Relaxed structures from a DFT study of the aqueous cleavage of the Si-H bond of Si(OSiH3)(SiH3)(OH)-H (a cluster model of silicon with oxygen) by HF2⁻; 3 further explicit waters

They can include metastable forms and fragments. Learned potentials proposed many of the starting structures.

The reactants' complex (2 F, 15 H, 5 O and 3 Si atoms, charge -1, singlet), relaxed in B3LYP-D4 in a continuum of water:
25
pbc="F F F"
O 0.062 -0.545 -0.648
Si 0.73 0.465 -1.77
Si 3.066 0.543 -1.53
O 0.137 1.99 -1.576
Si -0.351 3.109 -0.468
H 0.27 -0.022 -3.089
F -0.882 -1.876 3.179
F -2.514 -2.477 1.693
O -2.667 -0.157 0.218
O 0.871 -0.372 1.845
O -0.996 -3.182 -0.502
H 0.386 -0.485 0.305
H 3.665 -0.813 -1.653
H 3.671 1.425 -2.564
H 3.405 1.091 -0.189
H 0.416 4.358 -0.685
H -0.106 2.603 0.905
H -1.797 3.377 -0.651
H -1.68 -2.176 2.474
H -1.773 -0.217 -0.17
H -2.722 -0.967 0.769
H 0.232 -0.899 2.385
H 0.74 0.548 2.121
H -1.572 -3.013 0.274
H -0.59 -2.308 -0.674

The products' complex (2 F, 15 H, 5 O and 3 Si atoms, charge -1, singlet), relaxed in B3LYP-D4 in a continuum of water:
25
pbc="F F F"
O 0.122 0.57 1.429
Si 0.362 1.537 0.154
Si 2.484 2.504 0.242
O 0.105 0.798 -1.269
Si -0.476 -0.385 -2.257
H 2.62 -1.215 -0.922
F -0.762 2.721 0.202
F -2.067 -0.502 1.778
O -1.394 -2.947 1.163
O 1.265 -2.069 1.525
O -3.453 0.716 -0.099
H -0.8 0.131 1.599
H 2.594 3.38 1.436
H 3.513 1.438 0.326
H 2.721 3.315 -0.98
H -0.759 -1.61 -1.474
H 0.546 -0.672 -3.288
H -1.717 0.093 -2.91
H 1.047 -1.116 1.513
H -1.541 -3.043 0.21
H 2.898 -0.968 -1.586
H -3.035 1.588 -0.169
H 0.388 -2.491 1.381
H -1.712 -2.027 1.377
H -2.948 0.255 0.619

An intermediate (2 F, 15 H, 5 O and 3 Si atoms, charge -1, singlet), relaxed in B3LYP-D4 in a continuum of water:
25
pbc="F F F"
O 0.542 1.271 -1.018
Si -0.876 0.332 -0.907
Si -1.416 -0.893 1.03
O 0.01 -1.121 -1.517
Si -0.341 -2.171 -2.718
H -1.8 0.353 -2.076
F -1.695 1.79 -0.276
F 2.462 0.089 2.157
O 2.4 -1.594 -0.131
O -1.027 2.808 2.143
O 1.484 2.118 1.351
H 1.272 0.769 -1.412
H -2.186 -0.165 2.08
H -0.199 -1.441 1.691
H -2.242 -2.076 0.643
H 0.733 -3.195 -2.784
H -0.428 -1.488 -4.038
H -1.637 -2.865 -2.483
H 1.181 1.876 0.434
H 2.375 -1.022 0.659
H 1.545 -1.438 -0.59
H -1.442 2.258 2.824
H -1.375 2.46 1.29
H 0.64 2.369 1.808
H 2.019 0.977 1.842
